Relaxed structures: Fm-3m Cu(100) on I4/mmm Ba2SnO4(001)

5 cells of Cu(100) on 2 of Ba2SnO4(001), with [031] along [1-10]; the film is strained by +3.8% and +3.8% in the plane and −5.8% along its normal. The learned potential PET-MAD placed the film on the substrate, for up to three pairs of terminations. DFT then relaxed up to 6 Å on each side of the interface, with the rest of the substrate held and the rest of the film rigid, and the same atoms of each slab alone.

The interface (Ba12Cu35O24Sn6), relaxed in r2SCAN+rVV10:
77
Lattice="4.1438 4.1438 0 -4.1438 4.1438 0 0 0 43.2" pbc="T T F"
O -0.004 0.003 6.723
O -0.004 4.147 6.723
Ba -2.071 2.072 6.82
Ba 2.072 2.072 6.82
O -0.002 2.074 8.765
O -2.075 4.144 8.764
Sn -0.004 4.145 8.762
O 2.069 4.144 8.764
Sn 4.14 4.145 8.762
O -0.002 6.217 8.765
Ba 2.067 2.071 10.707
Ba 2.067 6.215 10.707
O -0.001 0.005 10.831
O -0.001 4.149 10.831
O -2.072 2.072 13.327
O 2.072 2.072 13.327
Ba 0 0 13.452
Ba 0 4.144 13.452
Sn -2.072 2.072 15.398
O 0 2.072 15.398
Sn 2.072 2.072 15.398
O -2.072 4.144 15.398
O 2.072 4.144 15.398
O 0 6.216 15.398
Ba 0 0 17.345
Ba 0 4.144 17.345
O -2.072 2.072 17.469
O 2.072 2.072 17.469
O -0.025 4.207 19.968
O 0.028 8.229 19.97
Ba -2.055 6.21 20.094
Ba 2.057 6.226 20.093
O 0.001 2.075 21.933
Sn -0.008 0.014 22.038
Sn 0.01 4.136 22.035
O 2.073 4.147 21.988
O -2.07 4.148 22.073
O 0 6.218 22.121
Ba -2.065 2.095 23.973
Ba -2.078 6.199 23.977
O -0.067 0.16 24.11
O 0.072 3.99 24.104
Cu 0.267 3.842 26.127
Cu -0.268 0.331 26.154
Cu -2.06 4.133 26.758
Cu 1.245 5.949 26.805
Cu -1.162 6.446 26.794
Cu 2.099 4.122 28.101
Cu 1.162 1.687 28.166
Cu -1.086 2.434 28.156
Cu -0.327 4.848 28.312
Cu 0.382 7.555 28.311
Cu -0.417 0.838 29.931
Cu 0.477 3.281 29.933
Cu -2.042 4.128 29.896
Cu 1.303 5.803 29.868
Cu -1.241 6.601 29.873
Cu 1.273 1.644 31.576
Cu -1.213 2.473 31.576
Cu 2.102 4.13 31.576
Cu -0.384 4.959 31.576
Cu 0.445 7.445 31.576
Cu -0.385 0.815 33.225
Cu 0.444 3.302 33.225
Cu -2.042 4.13 33.225
Cu 1.273 5.788 33.225
Cu -1.213 6.617 33.225
Cu 1.272 1.643 34.911
Cu -1.215 2.472 34.911
Cu 2.101 4.129 34.911
Cu -0.386 4.958 34.911
Cu 0.443 7.444 34.911
Cu -0.385 0.813 36.529
Cu 0.443 3.3 36.529
Cu -2.043 4.128 36.529
Cu 1.272 5.786 36.529
Cu -1.214 6.615 36.529

The strained slab of Fm-3m Cu(100) alone (Cu35), relaxed in r2SCAN+rVV10:
35
Lattice="4.1438 4.1438 0 -4.1438 4.1438 0 0 0 23.04" pbc="T T F"
Cu -0.385 0.821 6.545
Cu 0.444 3.308 6.545
Cu -2.042 4.136 6.545
Cu 1.273 5.794 6.545
Cu -1.214 6.622 6.545
Cu 1.273 1.65 8.166
Cu -1.213 2.479 8.166
Cu 2.102 4.136 8.166
Cu -0.384 4.965 8.167
Cu 0.444 7.452 8.166
Cu -0.385 0.821 9.846
Cu 0.444 3.308 9.846
Cu -2.042 4.136 9.845
Cu 1.273 5.794 9.846
Cu -1.213 6.623 9.846
Cu 1.273 1.65 11.519
Cu -1.213 2.479 11.519
Cu 2.102 4.136 11.519
Cu -0.384 4.965 11.519
Cu 0.445 7.451 11.519
Cu -0.385 0.821 13.168
Cu 0.444 3.308 13.168
Cu -2.042 4.136 13.168
Cu 1.273 5.794 13.168
Cu -1.214 6.623 13.168
Cu 1.272 1.649 14.853
Cu -1.215 2.478 14.853
Cu 2.101 4.135 14.853
Cu -0.386 4.964 14.853
Cu 0.443 7.45 14.853
Cu -0.385 0.82 16.471
Cu 0.443 3.306 16.471
Cu -2.043 4.135 16.471
Cu 1.272 5.792 16.471
Cu -1.214 6.621 16.471
